Relaxed structures from a DFT study of the aqueous cleavage of the Si-O bond of Si(OH)2F-OSiH3 (a cluster model of SiO2) by H2O2 (keeping its O-O bond); 3 further explicit waters

They can include metastable forms and fragments. Learned potentials proposed many of the starting structures.

The reactants' complex (1 F, 13 H, 8 O and 2 Si atoms, singlet), relaxed in B3LYP-D4 in a continuum of water:
24
pbc="F F F"
O -0.099 1.582 -1
Si 0.652 0.403 -1.834
O -0.392 -0.416 -2.747
F 1.679 1.08 -2.87
O 1.538 -0.504 -0.838
Si 1.823 -1.893 0.005
O -2.266 -0.186 0.802
O -2.482 1.157 0.328
O 1.101 2.359 1.261
O -0.132 0.105 2.348
O -2.164 -1.809 -1.389
H 0.366 1.945 -0.196
H -1.084 -0.978 -2.281
H 2.586 -1.544 1.222
H 0.539 -2.535 0.367
H 2.619 -2.813 -0.841
H -1.477 -0.094 1.42
H -1.697 1.317 -0.253
H 2.072 2.374 1.24
H 0.839 3.221 1.625
H 0.342 0.911 2.041
H -0.354 0.28 3.275
H -1.802 -2.673 -1.139
H -2.206 -1.291 -0.547

The products' complex (1 F, 13 H, 8 O and 2 Si atoms, singlet), relaxed in B3LYP-D4 in a continuum of water:
24
pbc="F F F"
O 2.04 -0.182 -2.279
Si 1.126 -1.396 -1.74
O 1.315 -1.869 -0.216
F 1.539 -2.68 -2.609
O 0.582 -0.338 1.807
Si -0.091 -0.907 3.215
O -0.43 -0.953 -2.124
O -1.409 -1.87 -1.564
O -2.54 -0.128 0.074
O 1.195 2.283 -1.624
O -0.498 1.684 0.468
H 1.784 0.752 -2.053
H 1.045 -1.288 0.55
H 0.665 -2.131 3.562
H 0.039 0.099 4.299
H -1.526 -1.231 3.029
H -1.867 0.586 0.178
H -1.885 -1.252 -0.928
H 0.191 0.468 1.365
H -3.305 0.298 -0.34
H 0.739 2.705 -2.37
H 1.899 2.904 -1.374
H 0.085 1.95 -0.284
H -0.691 2.496 0.959

An intermediate (1 F, 13 H, 8 O and 2 Si atoms, singlet), relaxed in B3LYP-D4 in a continuum of water:
24
pbc="F F F"
O -0.016 0.309 1.725
Si 0.818 -0.17 0.35
O 0.182 -1.353 -0.656
F 1.715 -1.331 1.245
O 2.203 0.606 -0.153
Si 3.824 0.384 0.044
O -0.162 1.11 -0.493
O 0.279 1.338 -1.849
O -2.4 -1.526 -1.504
O -2.741 0.682 1.958
O -2.672 0.858 -0.603
H 0.253 -0.175 2.52
H 0.535 -2.24 -0.488
H 4.207 0.499 1.472
H 4.502 1.452 -0.729
H 4.252 -0.938 -0.476
H -2.437 -1.595 -2.471
H 1.236 1.497 -1.711
H -1.647 1.038 -0.601
H -1.436 -1.53 -1.271
H -1.764 0.53 1.973
H -3.135 -0.126 2.323
H -2.875 0.769 0.396
H -2.719 -0.087 -1

An intermediate (1 F, 13 H, 8 O and 2 Si atoms, singlet), relaxed in B3LYP-D4 in a continuum of water:
24
pbc="F F F"
O -0.043 -2.334 1.721
Si 0.028 -0.734 1.284
O -1.378 0.118 0.974
F 0.169 -0.184 2.859
O -0.07 -1.413 -0.468
Si -0.395 -3.015 -0.924
O 1.468 -0.051 0.699
O 2.092 0.974 1.502
O 0.193 0.236 -2.344
O 1.264 3.117 0.106
O -1.089 2.114 -0.904
H -0.042 -2.516 2.671
H -1.719 0.59 1.75
H -1.683 -3.451 -0.354
H 0.716 -3.904 -0.535
H -0.488 -2.941 -2.4
H 1.105 3.89 0.669
H 1.813 1.799 1.011
H -0.263 1.035 -1.976
H 1.122 0.492 -2.459
H 0.069 -0.724 -1.249
H 0.378 2.87 -0.251
H -1.352 1.439 -0.233
H -1.894 2.594 -1.149
